Relaxed structures from a DFT study of MoOCl4 adsorbed on amorphous Al2O3 with 7.2 OH per nm²

They can include metastable forms and reference structures, such as a clean host or a free molecule. Learned potentials proposed many of the starting structures, and made any amorphous part.

A slab (Al36Cl4H14MoO62), relaxed in r2SCAN+rVV10 with the first 52 atoms held:
117
Lattice="10.3634 0 0 -0.0736 10.699 0 0 0 33" pbc="T T F"
H 0.559 4.656 5
H 9.607 0.713 5.199
H 5.632 10.403 5.731
O 0.467 5.129 5.829
O 9.748 10.666 5.761
H 9.216 6.821 6.071
O 5.081 10.394 6.52
H 5.85 3.325 6.611
H 1.074 0.032 6.696
O 8.667 6.339 6.703
O 9.895 2.857 6.856
O 7.309 9.059 6.923
O 7.394 1.112 7.008
O 5.21 2.731 7.013
O 2.407 3.369 7.13
Al 9.449 4.684 7.081
Al 1.776 5.05 7.104
O 2.843 6.349 7.106
Al 8.641 10.293 7.097
O 1.708 0.529 7.281
Al 1.059 2.227 7.485
Al 5.694 1.061 7.626
O 7.882 4.029 7.639
O 9.609 8.793 7.656
Al 5.698 9.097 7.78
Al 8.473 2.212 7.85
Al 8.071 7.673 7.858
O 3.776 9.044 8.201
Al 3.864 3.176 8.336
O 0.419 4.942 8.326
O 9.387 0.712 8.424
Al 3.141 7.388 8.432
O 4.031 1.361 8.509
O 6.329 7.542 8.528
Al 2.936 10.63 8.5
O 5.972 10.427 8.972
Al 6.879 4.149 9.114
O 0.801 2.328 9.245
O 5.134 4.168 9.174
Al 10.305 8.272 9.16
O 1.593 7.613 9.329
O 9.011 7.104 9.36
O 7.605 2.534 9.503
O 2.728 4.054 9.619
Al 0.226 0.58 9.739
O 4.096 6.629 9.674
Al 0.954 4.024 9.782
O 1.936 10.629 9.955
O 7.274 5.504 10.122
Al 5.875 6.843 10.183
O 9.971 9.604 10.252
Al 4.009 4.947 10.604
Al 5.881 10.115 10.639
Al 8.889 5.929 10.701
O 10.061 4.551 10.954
Al 8.011 1.816 11.091
Al 1.997 7.273 11.084
O 9.74 1.322 11.22
O 6.376 8.45 11.196
O 4.384 10.535 11.5
O 6.876 0.553 11.574
O 2.487 5.658 11.575
O 5.237 5.972 11.617
O 0.289 7.437 11.679
Al 2.548 10.41 11.682
O 4.511 3.571 11.775
Al 10.096 9.132 11.895
O 2.737 8.546 12.064
O 7.62 3.119 12.177
O 2.315 1.423 12.337
O 8.625 5.933 12.508
O 0.876 10.229 12.539
Al 0.389 1.208 12.734
Al 3.496 2.587 12.846
Al 6.009 3.335 12.789
Al 9.691 4.37 12.818
Al 7.078 8.513 12.879
Al 5.378 0.237 13.023
O 8.829 8.612 12.958
O 0.32 2.925 13.332
Al 2.279 5.359 13.318
Al 5.145 6.142 13.319
O 5.072 1.903 13.495
O 0.561 5.523 13.541
Al 9.978 7.054 13.464
H 1.254 3.253 13.659
O 2.643 3.749 13.81
O 6.497 7.151 13.807
O 6.644 10.001 13.783
O 6.055 4.721 13.917
O 3.511 6.58 13.88
Al 2.864 8.343 13.912
O 3.956 9.9 13.925
O 9.389 0.949 13.955
Al 7.654 5.64 14.095
O 1.029 8.045 14.22
O 8.655 4.144 14.331
Al 8.04 10.663 14.695
Al 9.122 2.529 14.904
O 8.87 6.753 14.936
H 4.092 10.072 14.874
H 0.871 8.174 15.169
H 8.586 7.6 15.346
O 7.579 1.564 15.389
O 3.103 8.38 15.768
O 8.471 9.393 15.785
Cl 1.745 0.274 15.935
H 6.986 1.734 16.122
H 3.463 7.541 16.072
O 10.038 2.553 16.345
H 9.061 9.556 16.525
H 0.219 3.296 16.599
Cl 4.726 10.695 16.984
Mo 2.67 9.655 17.538
Cl 0.699 8.39 17.651
Cl 3.829 7.958 18.583
O 2.38 10.586 18.882

A slab (Al36Cl4H14MoO62), relaxed in r2SCAN+rVV10 with the first 52 atoms held:
117
Lattice="10.3634 0 0 -0.0736 10.699 0 0 0 33" pbc="T T F"
H 0.559 4.656 5
H 9.607 0.713 5.199
H 5.632 10.403 5.731
O 0.467 5.129 5.829
O 9.748 10.666 5.761
H 9.216 6.821 6.071
O 5.081 10.394 6.52
H 5.85 3.325 6.611
H 1.074 0.032 6.696
O 8.667 6.339 6.703
O 9.895 2.857 6.856
O 7.309 9.059 6.923
O 7.394 1.112 7.008
O 5.21 2.731 7.013
O 2.407 3.369 7.13
Al 9.449 4.684 7.081
Al 1.776 5.05 7.104
O 2.843 6.349 7.106
Al 8.641 10.293 7.097
O 1.708 0.529 7.281
Al 1.059 2.227 7.485
Al 5.694 1.061 7.626
O 7.882 4.029 7.639
O 9.609 8.793 7.656
Al 5.698 9.097 7.78
Al 8.473 2.212 7.85
Al 8.071 7.673 7.858
O 3.776 9.044 8.201
Al 3.864 3.176 8.336
O 0.419 4.942 8.326
O 9.387 0.712 8.424
Al 3.141 7.388 8.432
O 4.031 1.361 8.509
O 6.329 7.542 8.528
Al 2.936 10.63 8.5
O 5.972 10.427 8.972
Al 6.879 4.149 9.114
O 0.801 2.328 9.245
O 5.134 4.168 9.174
Al 10.305 8.272 9.16
O 1.593 7.613 9.329
O 9.011 7.104 9.36
O 7.605 2.534 9.503
O 2.728 4.054 9.619
Al 0.226 0.58 9.739
O 4.096 6.629 9.674
Al 0.954 4.024 9.782
O 1.936 10.629 9.955
O 7.274 5.504 10.122
Al 5.875 6.843 10.183
O 9.971 9.604 10.252
Al 4.009 4.947 10.604
Al 5.878 10.121 10.64
Al 8.894 5.932 10.704
O 10.066 4.555 10.957
Al 8.011 1.811 11.091
Al 1.992 7.28 11.079
O 9.732 1.306 11.217
O 6.367 8.453 11.194
O 4.383 10.552 11.498
O 6.878 0.549 11.579
O 2.473 5.654 11.562
O 5.234 5.972 11.617
O 0.282 7.433 11.673
Al 2.549 10.397 11.684
O 4.495 3.595 11.801
Al 10.104 9.138 11.902
O 2.75 8.533 12.064
O 7.612 3.104 12.192
O 2.295 1.448 12.278
O 8.623 5.933 12.511
O 0.895 10.236 12.529
Al 0.394 1.222 12.734
Al 3.511 2.537 12.792
Al 6.01 3.346 12.802
Al 9.697 4.358 12.827
Al 7.073 8.52 12.871
Al 5.365 0.23 13.039
O 8.823 8.618 12.956
Al 2.252 5.407 13.294
Al 5.137 6.157 13.32
O 0.178 2.885 13.371
O 5.068 1.91 13.494
Al 9.955 7.055 13.467
O 0.553 5.523 13.557
O 2.592 3.727 13.768
O 6.493 7.157 13.796
O 6.632 9.999 13.792
H 1.663 3.346 13.883
O 6.033 4.73 13.924
O 3.495 6.555 13.874
Al 2.859 8.345 13.941
O 3.909 9.978 13.899
O 9.446 0.825 13.992
Al 7.641 5.649 14.096
O 0.993 8.054 14.182
O 8.626 4.169 14.356
Al 9.202 2.511 14.716
Al 8.042 10.629 14.71
O 8.854 6.758 14.944
H 3.91 10.075 14.869
H 0.848 8.379 15.08
O 7.654 1.582 15.346
H 8.565 7.606 15.353
Cl 2.097 1.143 15.625
O 3.057 8.588 15.688
O 8.4 9.348 15.82
H 7.017 1.862 16.003
O 10.078 2.845 16.256
H 3.025 7.853 16.299
H 9.966 3.792 16.407
H 8.913 9.564 16.603
Cl 2.323 4.176 16.923
Mo 1.356 2.17 17.606
Cl -0.002 0.307 17.953
O 2.642 1.673 18.533
Cl 0.163 3.3 19.212

A slab (Al36Cl4H14MoO62), relaxed in r2SCAN+rVV10 with the first 52 atoms held:
117
Lattice="10.3634 0 0 -0.0736 10.699 0 0 0 33" pbc="T T F"
H 0.559 4.656 5
H 9.607 0.713 5.199
H 5.632 10.403 5.731
O 0.467 5.129 5.829
O 9.748 10.666 5.761
H 9.216 6.821 6.071
O 5.081 10.394 6.52
H 5.85 3.325 6.611
H 1.074 0.032 6.696
O 8.667 6.339 6.703
O 9.895 2.857 6.856
O 7.309 9.059 6.923
O 7.394 1.112 7.008
O 5.21 2.731 7.013
O 2.407 3.369 7.13
Al 9.449 4.684 7.081
Al 1.776 5.05 7.104
O 2.843 6.349 7.106
Al 8.641 10.293 7.097
O 1.708 0.529 7.281
Al 1.059 2.227 7.485
Al 5.694 1.061 7.626
O 7.882 4.029 7.639
O 9.609 8.793 7.656
Al 5.698 9.097 7.78
Al 8.473 2.212 7.85
Al 8.071 7.673 7.858
O 3.776 9.044 8.201
Al 3.864 3.176 8.336
O 0.419 4.942 8.326
O 9.387 0.712 8.424
Al 3.141 7.388 8.432
O 4.031 1.361 8.509
O 6.329 7.542 8.528
Al 2.936 10.63 8.5
O 5.972 10.427 8.972
Al 6.879 4.149 9.114
O 0.801 2.328 9.245
O 5.134 4.168 9.174
Al 10.305 8.272 9.16
O 1.593 7.613 9.329
O 9.011 7.104 9.36
O 7.605 2.534 9.503
O 2.728 4.054 9.619
Al 0.226 0.58 9.739
O 4.096 6.629 9.674
Al 0.954 4.024 9.782
O 1.936 10.629 9.955
O 7.274 5.504 10.122
Al 5.875 6.843 10.183
O 9.971 9.604 10.252
Al 4.009 4.947 10.604
Al 5.882 10.113 10.638
Al 8.888 5.929 10.701
O 10.061 4.552 10.953
Al 8.011 1.817 11.091
Al 1.997 7.271 11.084
O 9.74 1.319 11.224
O 6.378 8.45 11.198
O 4.386 10.534 11.501
O 6.877 0.551 11.575
O 2.49 5.658 11.578
O 5.238 5.973 11.617
O 0.29 7.441 11.678
Al 2.549 10.409 11.68
O 4.515 3.568 11.772
Al 10.097 9.134 11.895
O 2.74 8.546 12.063
O 7.619 3.119 12.174
O 2.319 1.421 12.338
O 8.625 5.937 12.507
O 0.88 10.229 12.538
Al 0.397 1.21 12.734
Al 3.499 2.589 12.845
Al 6.011 3.336 12.789
Al 9.696 4.374 12.818
Al 7.081 8.515 12.882
Al 5.383 0.24 13.019
O 8.831 8.618 12.96
O 0.323 2.928 13.327
Al 2.28 5.357 13.323
Al 5.147 6.143 13.319
O 5.075 1.903 13.497
O 0.563 5.527 13.533
Al 9.979 7.055 13.462
H 1.251 3.257 13.671
O 2.649 3.749 13.808
O 6.497 7.153 13.808
O 6.648 10.007 13.786
O 6.056 4.722 13.917
O 3.513 6.582 13.883
Al 2.865 8.341 13.907
O 3.964 9.891 13.929
O 9.417 0.947 13.979
Al 7.657 5.639 14.095
O 1.033 8.047 14.22
O 8.655 4.144 14.324
Al 8.044 10.674 14.694
Al 9.152 2.545 14.91
O 8.871 6.758 14.932
H 4.108 10.058 14.877
H 0.876 8.162 15.169
H 8.579 7.601 15.342
O 7.588 1.582 15.376
O 3.105 8.37 15.775
O 8.453 9.406 15.795
Cl 1.728 0.239 15.93
H 6.947 1.779 16.059
H 3.441 7.513 16.058
O 10.085 2.771 16.317
H 9.062 9.547 16.524
H 0.23 2.094 16.757
Cl 4.7 10.691 17.003
Cl 0.701 8.358 17.644
Mo 2.677 9.609 17.554
Cl 3.834 7.932 18.602
O 2.348 10.549 18.885

A slab (Al36Cl4H14MoO62), relaxed in r2SCAN+rVV10 with the first 52 atoms held:
117
Lattice="10.3634 0 0 -0.0736 10.699 0 0 0 33" pbc="T T F"
H 0.559 4.656 5
H 9.607 0.713 5.199
H 5.632 10.403 5.731
O 0.467 5.129 5.829
O 9.748 10.666 5.761
H 9.216 6.821 6.071
O 5.081 10.394 6.52
H 5.85 3.325 6.611
H 1.074 0.032 6.696
O 8.667 6.339 6.703
O 9.895 2.857 6.856
O 7.309 9.059 6.923
O 7.394 1.112 7.008
O 5.21 2.731 7.013
O 2.407 3.369 7.13
Al 9.449 4.684 7.081
Al 1.776 5.05 7.104
O 2.843 6.349 7.106
Al 8.641 10.293 7.097
O 1.708 0.529 7.281
Al 1.059 2.227 7.485
Al 5.694 1.061 7.626
O 7.882 4.029 7.639
O 9.609 8.793 7.656
Al 5.698 9.097 7.78
Al 8.473 2.212 7.85
Al 8.071 7.673 7.858
O 3.776 9.044 8.201
Al 3.864 3.176 8.336
O 0.419 4.942 8.326
O 9.387 0.712 8.424
Al 3.141 7.388 8.432
O 4.031 1.361 8.509
O 6.329 7.542 8.528
Al 2.936 10.63 8.5
O 5.972 10.427 8.972
Al 6.879 4.149 9.114
O 0.801 2.328 9.245
O 5.134 4.168 9.174
Al 10.305 8.272 9.16
O 1.593 7.613 9.329
O 9.011 7.104 9.36
O 7.605 2.534 9.503
O 2.728 4.054 9.619
Al 0.226 0.58 9.739
O 4.096 6.629 9.674
Al 0.954 4.024 9.782
O 1.936 10.629 9.955
O 7.274 5.504 10.122
Al 5.875 6.843 10.183
O 9.971 9.604 10.252
Al 4.009 4.947 10.604
Al 5.893 10.126 10.644
Al 8.891 5.935 10.7
O 10.046 4.541 10.948
Al 8.026 1.816 11.084
Al 1.987 7.263 11.082
O 9.753 1.328 11.219
O 6.371 8.446 11.186
O 4.391 10.535 11.504
O 6.902 0.557 11.57
O 2.473 5.644 11.569
O 5.233 5.97 11.621
O 0.262 7.418 11.66
Al 2.555 10.393 11.687
O 4.526 3.556 11.755
Al 10.093 9.12 11.897
O 2.732 8.533 12.057
O 7.659 3.121 12.188
O 2.309 1.428 12.333
O 8.6 5.925 12.511
O 0.883 10.217 12.53
Al 0.41 1.196 12.719
Al 3.501 2.591 12.829
Al 6.023 3.325 12.773
Al 9.65 4.351 12.8
Al 7.057 8.491 12.865
O 8.809 8.619 12.96
Al 5.329 0.225 13.057
O 0.296 2.91 13.346
Al 2.26 5.359 13.318
Al 5.122 6.133 13.328
O 5.076 1.91 13.498
O 0.534 5.496 13.512
Al 9.952 7.028 13.456
H 1.208 3.247 13.682
O 2.668 3.755 13.813
O 6.484 7.137 13.808
O 6.607 9.973 13.769
O 6.044 4.704 13.906
O 3.486 6.578 13.864
Al 2.835 8.334 13.929
O 3.868 9.994 13.91
O 9.431 0.899 13.95
Al 7.631 5.628 14.105
O 0.977 8.026 14.168
O 8.648 4.137 14.352
Al 8.037 10.631 14.632
Al 9.117 2.494 14.84
O 8.854 6.736 14.943
H 3.862 10.048 14.885
H 0.871 8.276 15.096
O 7.56 1.547 15.267
H 8.572 7.584 15.348
O 2.962 8.62 15.69
H 6.82 1.822 15.817
O 8.46 9.4 15.779
O 10.053 2.47 16.297
H 3.138 7.883 16.274
Cl 2.556 2.054 16.606
Cl 1.647 5.157 16.588
H 8.906 9.647 16.591
H 10.18 3.299 16.763
Cl 4.712 5.869 16.883
Cl 5.556 2.913 17.302
Mo 3.47 3.97 17.33
O 3.199 3.986 18.956
